Relaxed point defects in ScAlSe3 (Pnma)

Each is one defect in a periodic cell, named by the atoms that it adds and removes. Nearby atoms may have rearranged, and its site needn't be the most stable one. Unless it was free, the lattice is the bulk crystal's, which may come from another functional.

Sn in place of one Al atom (Al11Sc12Se36Sn, charge -1), loosely relaxed in r2SCAN:
60
Lattice="10.5776 0 0 0 11.5871 0 0 0 12.8966" pbc="T T T"
Se 9.689 6.76 1.225
Se 9.622 2.955 1.296
Se 9.624 10.563 1.294
Sc 1.056 4.828 1.428
Se 2.886 6.76 1.445
Sc 1.056 8.69 1.431
Sc 0.913 0.965 1.451
Se 2.833 2.862 1.457
Se 2.833 10.66 1.457
Se 6.281 0.965 2.184
Se 6.278 4.838 2.174
Se 6.277 8.678 2.173
Al 7.655 2.907 2.607
Al 7.695 6.758 2.555
Al 7.654 10.608 2.604
Al 2.413 2.884 3.796
Al 2.422 6.758 3.776
Al 2.412 10.636 3.797
Se 1.015 0.967 4.239
Se 1.029 4.832 4.179
Se 1.031 8.686 4.181
Sc 6.299 0.964 4.94
Se 8.142 2.892 4.923
Sc 6.329 4.829 4.932
Se 8.173 6.758 4.871
Sc 6.328 8.685 4.932
Se 8.141 10.624 4.921
Se 4.378 6.757 5.134
Se 4.371 2.897 5.155
Se 4.372 10.62 5.154
Se 6.2 4.865 7.636
Se 6.201 8.639 7.635
Se 6.172 0.961 7.659
Se 2.373 4.809 7.903
Sc 4.195 6.751 7.896
Se 2.376 8.694 7.902
Sc 4.24 2.905 7.993
Sc 4.245 10.599 7.991
Se 2.537 0.957 8.384
Se 9.554 6.756 8.621
Se 9.5 2.886 8.677
Se 9.504 10.625 8.671
Al 8.099 0.961 9.044
Al 8.131 4.843 9.04
Al 8.133 8.671 9.038
Al 2.884 4.837 10.224
Al 2.888 8.666 10.224
Se 4.66 3.302 10.559
Se 4.235 6.75 10.631
Se 4.67 10.198 10.551
Sn 3.331 0.952 11.021
Se 7.53 0.956 11.353
Sc 9.394 2.873 11.431
Se 7.693 4.908 11.374
Sc 9.588 6.761 11.357
Se 7.696 8.609 11.373
Sc 9.406 10.642 11.426
Se 0.902 4.767 11.579
Se 0.909 8.754 11.582
Se 0.577 0.97 11.701

Sn in place of one Al atom (Al23Sc24Se72Sn, charge +1), relaxed in r2SCAN:
120
Lattice="-10.5776 -11.5871 0 10.5776 -11.5871 0 -10.5776 0 12.8966" pbc="T T T"
Se -0.885 -20.279 1.274
Se -0.886 -16.415 1.27
Se -0.895 -12.557 1.281
Se -0.895 -8.688 1.281
Se -0.886 -4.83 1.271
Se -0.884 -0.967 1.274
Sc 1.07 -18.348 1.478
Se 2.898 -16.411 1.493
Sc 1.068 -14.489 1.495
Se -7.676 -12.554 1.486
Se 2.883 -12.54 1.517
Sc -9.509 -10.623 1.473
Se -7.676 -8.691 1.486
Se 2.883 -8.705 1.517
Sc 1.068 -6.757 1.495
Se 2.899 -4.834 1.493
Sc 1.07 -2.898 1.477
Sc 1.05 -10.623 1.595
Se -4.255 -18.352 2.207
Se -4.26 -14.49 2.206
Se -4.261 -10.623 2.219
Se 6.322 -10.623 2.213
Se -4.26 -6.756 2.207
Se -4.255 -2.894 2.207
Al -2.859 -20.282 2.616
Al -2.862 -16.422 2.61
Al -2.871 -12.558 2.619
Al -2.871 -8.687 2.619
Al -2.862 -4.824 2.611
Al -2.859 -0.964 2.616
Al -8.149 -16.415 3.824
Al 2.429 -16.417 3.824
Al -8.156 -12.557 3.81
Al -8.156 -8.688 3.81
Al 2.427 -12.561 3.855
Al 2.426 -8.684 3.855
Se -9.542 -14.484 4.229
Se 1.029 -14.491 4.239
Se -9.537 -10.622 4.236
Se -9.542 -6.761 4.229
Se 1.029 -6.754 4.239
Se 1.037 -10.623 4.296
Se -2.383 -20.279 4.946
Se -2.381 -16.423 4.94
Sc -4.205 -14.502 4.944
Se -12.961 -12.554 4.946
Se -2.386 -12.558 4.947
Se -2.386 -8.688 4.947
Sc -4.206 -6.744 4.944
Se -2.381 -4.823 4.94
Sc -4.212 -22.21 4.961
Sc -4.214 -18.355 4.953
Sc -4.199 -10.623 4.956
Sc -4.214 -2.892 4.953
Se -6.166 -12.559 5.143
Se -6.166 -8.688 5.142
Se -6.169 -20.28 5.173
Se -6.171 -16.419 5.161
Se 4.409 -12.554 5.173
Se -6.171 -4.827 5.161
Se -4.413 -18.356 7.717
Se -4.395 -14.515 7.713
Se -14.989 -10.624 7.726
Se -4.425 -10.624 7.739
Se -4.395 -6.733 7.713
Se -4.413 -2.892 7.716
Sc -6.317 -12.618 7.85
Se -8.182 -10.624 7.847
Sc -6.316 -8.629 7.85
Sc -6.372 -20.29 7.929
Se -8.207 -18.355 7.938
Sc -6.371 -16.447 7.909
Se -8.201 -14.485 7.938
Se 2.37 -10.625 7.946
Se -8.201 -6.764 7.938
Sc -6.371 -4.801 7.909
Se -8.208 -2.894 7.938
Sc -6.372 -0.958 7.928
Se -11.612 -16.416 8.663
Se -1.035 -16.418 8.663
Se -11.634 -12.556 8.692
Se -1.038 -12.552 8.658
Se -11.634 -8.691 8.692
Se -1.038 -8.696 8.658
Al -13.025 -14.502 9.062
Al -2.421 -14.483 9.064
Al -13.033 -10.624 9.083
Al -2.428 -10.624 9.066
Al -2.421 -6.763 9.064
Al -13.025 -6.746 9.062
Al -7.732 -22.211 10.274
Al -7.737 -18.369 10.268
Al -7.758 -14.543 10.262
Sn -7.719 -10.625 10.33
Al -7.757 -6.706 10.263
Al -7.737 -2.879 10.267
Se -6.335 -20.286 10.68
Se -6.343 -16.433 10.667
Se -6.227 -12.669 10.687
Se -16.913 -12.55 10.679
Se -6.226 -8.581 10.687
Se -6.343 -4.815 10.667
Sc -11.658 -20.282 11.416
Se -13.498 -18.355 11.388
Sc -11.662 -16.432 11.415
Se -13.528 -14.523 11.392
Se -2.92 -14.478 11.389
Sc -11.742 -12.604 11.428
Sc -1.08 -12.551 11.416
Se -13.517 -10.623 11.415
Se -2.918 -10.623 11.391
Sc -11.742 -8.642 11.428
Se -13.528 -6.723 11.392
Sc -11.661 -4.814 11.415
Se -9.707 -22.21 11.614
Se -9.706 -18.348 11.614
Se -9.713 -14.47 11.616
Se -9.713 -6.776 11.616
Se -9.705 -2.898 11.613
Se -9.815 -10.623 11.718

Sn in place of one Al atom (Al23Sc24Se72Sn, atomic moments summing to 0.7 μB), relaxed in r2SCAN:
120
Lattice="-10.5776 -11.5871 0 10.5776 -11.5871 0 -10.5776 0 12.8966" pbc="T T T"
Se -0.878 -20.278 1.27
Se -0.882 -16.422 1.266
Se -0.929 -12.59 1.312
Se -0.929 -8.655 1.312
Se -0.882 -4.822 1.265
Se -0.877 -0.967 1.27
Sc 1.076 -18.346 1.485
Se 2.901 -16.408 1.498
Sc 1.064 -14.486 1.481
Se -7.674 -12.553 1.505
Se 2.855 -12.522 1.5
Sc -9.504 -10.622 1.489
Se -7.673 -8.69 1.505
Se 2.855 -8.723 1.5
Sc 1.065 -6.759 1.481
Se 2.902 -4.836 1.498
Sc 1.077 -2.899 1.485
Sc 0.969 -10.622 1.55
Se -4.252 -18.357 2.199
Se -4.276 -14.502 2.217
Se -4.279 -10.622 2.239
Se 6.331 -10.622 2.195
Se -4.275 -6.742 2.217
Se -4.251 -2.887 2.198
Al -2.853 -20.281 2.607
Al -2.863 -16.423 2.602
Al -2.898 -12.564 2.64
Al -2.898 -8.68 2.641
Al -2.862 -4.821 2.602
Al -2.852 -0.963 2.607
Al -8.146 -16.423 3.828
Al 2.431 -16.409 3.828
Al -8.138 -12.556 3.837
Al 2.415 -12.545 3.835
Al -8.138 -8.688 3.837
Al 2.415 -8.699 3.835
Se -9.535 -14.489 4.235
Se 1.034 -14.484 4.233
Se -9.529 -10.622 4.247
Se -9.535 -6.756 4.235
Se 1.034 -6.76 4.233
Se 1.022 -10.623 4.29
Sc -4.217 -22.21 4.943
Se -2.381 -20.286 4.935
Sc -4.21 -18.359 4.949
Se -2.377 -16.433 4.927
Se -12.958 -12.546 4.935
Se -2.377 -4.811 4.926
Sc -4.21 -2.886 4.949
Sc -4.214 -14.506 4.964
Se -2.397 -12.564 4.962
Sc -4.218 -10.622 4.989
Se -2.397 -8.681 4.963
Sc -4.214 -6.739 4.964
Se -6.172 -20.285 5.15
Se -6.171 -16.435 5.167
Se -6.165 -12.567 5.186
Se 4.406 -12.547 5.15
Se -6.166 -8.678 5.186
Se -6.17 -4.809 5.166
Se -4.397 -18.371 7.709
Se -4.364 -14.545 7.702
Se -14.982 -10.623 7.699
Se -4.384 -10.623 7.743
Se -4.365 -6.701 7.702
Se -4.398 -2.876 7.708
Sc -6.363 -20.294 7.907
Se -8.197 -18.368 7.93
Sc -6.353 -16.454 7.921
Se 2.374 -10.623 7.934
Sc -6.353 -4.792 7.92
Se -8.197 -2.878 7.93
Sc -6.363 -0.952 7.906
Se -8.17 -14.501 7.956
Sc -6.294 -12.61 7.952
Sc -6.295 -8.636 7.951
Se -8.17 -6.746 7.957
Se -8.079 -10.624 8.076
Se -11.591 -16.392 8.655
Se -1.013 -16.439 8.655
Se -1.016 -12.561 8.654
Se -11.626 -12.545 8.696
Se -11.626 -8.701 8.696
Se -1.016 -8.684 8.655
Al -13.011 -14.483 9.068
Al -2.399 -14.502 9.054
Al -13.032 -10.623 9.078
Al -2.401 -10.622 9.054
Al -13.01 -6.762 9.068
Al -2.399 -6.742 9.054
Al -7.724 -22.211 10.264
Al -7.725 -18.391 10.26
Al -7.692 -14.569 10.281
Al -7.692 -6.678 10.281
Al -7.725 -2.857 10.259
Sn -7.496 -10.624 10.623
Se -6.318 -20.299 10.661
Se -6.311 -16.493 10.675
Se -6.04 -12.85 10.66
Se -16.896 -12.535 10.661
Se -6.04 -8.398 10.66
Se -6.311 -4.754 10.674
Sc -11.646 -20.275 11.405
Se -13.453 -18.329 11.382
Sc -11.62 -16.401 11.403
Se -13.511 -14.529 11.393
Se -2.874 -14.504 11.382
Sc -11.735 -12.561 11.449
Sc -1.068 -12.558 11.405
Se -13.566 -10.623 11.394
Se -2.9 -10.623 11.381
Sc -11.736 -8.684 11.449
Se -13.511 -6.717 11.392
Sc -11.619 -4.844 11.403
Se -9.692 -22.209 11.617
Se -9.686 -18.353 11.615
Se -9.678 -14.451 11.614
Se -9.678 -6.795 11.614
Se -9.686 -2.893 11.615
Se -9.912 -10.622 11.754

Sn in place of one Al atom (Al11Sc12Se36Sn, charge +1), loosely relaxed in HSE06:
60
Lattice="10.5776 0 0 0 11.5871 0 0 0 12.8966" pbc="T T T"
Se 9.696 2.896 1.278
Se 9.705 6.758 1.264
Se 9.696 10.62 1.278
Se 2.884 2.882 1.505
Sc 1.07 4.828 1.497
Se 2.894 6.758 1.483
Sc 1.07 8.687 1.497
Se 2.883 10.636 1.505
Sc 1.054 0.964 1.593
Se 6.341 0.964 2.233
Se 6.337 4.827 2.212
Se 6.338 8.687 2.213
Al 7.729 2.898 2.63
Al 7.733 6.756 2.611
Al 7.729 10.616 2.63
Al 2.441 2.908 3.836
Al 2.446 6.757 3.815
Al 2.441 10.606 3.836
Se 1.049 4.832 4.231
Se 1.049 8.683 4.231
Se 1.065 0.964 4.291
Sc 6.382 4.835 4.935
Se 8.205 6.758 4.938
Sc 6.382 8.678 4.937
Sc 6.392 0.963 4.957
Se 8.2 2.9 4.958
Se 8.199 10.615 4.958
Se 4.433 2.898 5.158
Se 4.421 6.757 5.161
Se 4.432 10.617 5.158
Se 6.157 0.961 7.735
Se 6.179 4.844 7.705
Se 6.179 8.665 7.706
Se 2.396 0.959 7.849
Sc 4.266 2.939 7.862
Se 2.384 4.808 7.919
Sc 4.21 6.754 7.897
Se 2.384 8.698 7.92
Sc 4.266 10.569 7.862
Se 9.522 2.891 8.7
Se 9.547 6.757 8.675
Se 9.52 10.623 8.701
Al 8.124 0.965 9.093
Al 8.143 4.84 9.069
Al 8.142 8.675 9.071
Al 2.804 4.867 10.245
Al 2.804 8.642 10.247
Sn 2.839 0.961 10.322
Se 4.319 2.994 10.682
Se 4.226 6.753 10.654
Se 4.318 10.512 10.681
Se 7.637 0.964 11.418
Sc 9.422 2.936 11.43
Se 7.635 4.857 11.393
Sc 9.504 6.757 11.418
Se 7.634 8.656 11.395
Sc 9.421 10.58 11.43
Se 0.859 4.807 11.619
Se 0.859 8.708 11.618
Se 0.767 0.963 11.722

Sn in place of one Al atom (Al11Sc12Se36Sn, atomic moments summing to 0.7 μB), relaxed in HSE06:
60
Lattice="10.5776 0 0 0 11.5871 0 0 0 12.8966" pbc="T T T"
Se 9.685 6.758 1.237
Se 9.641 2.934 1.289
Se 9.642 10.581 1.289
Se 2.832 2.863 1.493
Sc 1.047 4.827 1.474
Se 2.874 6.758 1.478
Sc 1.047 8.688 1.475
Se 2.832 10.654 1.493
Sc 0.953 0.964 1.551
Se 6.295 0.964 2.202
Se 6.291 4.835 2.189
Se 6.289 8.681 2.188
Al 7.674 2.905 2.614
Al 7.699 6.758 2.573
Al 7.673 10.609 2.614
Al 2.413 2.894 3.827
Al 2.422 6.757 3.807
Al 2.412 10.62 3.827
Se 1.028 4.832 4.216
Se 1.027 8.684 4.217
Se 1.03 0.964 4.285
Sc 6.34 0.964 4.936
Se 8.159 2.901 4.933
Sc 6.348 4.839 4.923
Se 8.184 6.759 4.891
Sc 6.347 8.676 4.922
Se 8.158 10.616 4.933
Se 4.406 2.907 5.146
Se 4.406 10.609 5.145
Se 4.392 6.758 5.156
Se 6.185 0.961 7.685
Se 6.203 4.858 7.662
Se 6.204 8.651 7.662
Sc 4.277 2.931 7.904
Se 2.398 4.816 7.919
Sc 4.222 6.755 7.906
Se 2.398 8.692 7.918
Sc 4.278 10.578 7.903
Se 2.486 0.96 7.981
Se 9.566 6.756 8.642
Se 9.536 2.89 8.682
Se 9.535 10.621 8.682
Al 8.156 4.838 9.045
Al 8.155 8.674 9.045
Al 8.135 0.963 9.053
Al 2.862 4.861 10.242
Al 2.863 8.649 10.241
Sn 3.02 0.96 10.531
Se 4.507 3.142 10.608
Se 4.511 10.365 10.604
Se 4.259 6.754 10.653
Se 7.587 0.96 11.363
Sc 9.415 2.899 11.426
Se 7.668 4.877 11.368
Sc 9.549 6.756 11.379
Se 7.669 8.634 11.368
Sc 9.419 10.614 11.425
Se 0.887 4.785 11.601
Se 0.889 8.729 11.601
Se 0.645 0.965 11.759

Sn in place of one Al atom (Al11Sc12Se36Sn, charge -1), relaxed in HSE06:
60
Lattice="10.5776 0 0 0 11.5871 0 0 0 12.8966" pbc="T T T"
Se 9.689 6.76 1.221
Se 9.621 2.953 1.293
Se 9.622 10.564 1.292
Sc 1.048 4.828 1.433
Se 2.878 6.76 1.447
Sc 1.049 8.69 1.435
Sc 0.905 0.965 1.454
Se 2.822 2.857 1.454
Se 2.823 10.663 1.454
Se 6.287 0.964 2.19
Se 6.283 4.838 2.178
Se 6.282 8.677 2.178
Al 7.658 2.908 2.615
Al 7.699 6.757 2.56
Al 7.658 10.606 2.614
Al 2.412 2.878 3.793
Al 2.423 6.758 3.775
Al 2.413 10.639 3.793
Se 1.009 0.965 4.23
Se 1.033 4.829 4.176
Se 1.035 8.689 4.177
Sc 6.296 0.963 4.937
Se 8.137 2.893 4.93
Sc 6.324 4.83 4.926
Se 8.167 6.759 4.875
Sc 6.324 8.684 4.925
Se 8.137 10.624 4.928
Se 4.381 6.758 5.135
Se 4.373 2.898 5.156
Se 4.373 10.618 5.155
Se 6.195 4.867 7.631
Se 6.197 8.638 7.629
Se 6.172 0.96 7.657
Se 2.38 4.81 7.901
Sc 4.2 6.752 7.901
Se 2.382 8.694 7.899
Sc 4.247 2.904 7.999
Sc 4.25 10.601 7.997
Se 2.549 0.957 8.403
Se 9.548 6.756 8.616
Se 9.495 2.888 8.682
Se 9.499 10.624 8.676
Al 8.096 0.961 9.046
Al 8.126 4.844 9.041
Al 8.128 8.67 9.039
Al 2.885 4.834 10.219
Al 2.89 8.672 10.218
Se 4.68 10.19 10.547
Se 4.671 3.313 10.552
Se 4.229 6.751 10.625
Sn 3.353 0.955 11.028
Se 7.519 0.955 11.349
Sc 9.591 6.76 11.347
Sc 9.395 2.867 11.427
Se 7.695 4.903 11.373
Se 7.698 8.612 11.372
Sc 9.406 10.646 11.422
Se 0.897 4.764 11.577
Se 0.905 8.754 11.58
Se 0.587 0.969 11.699
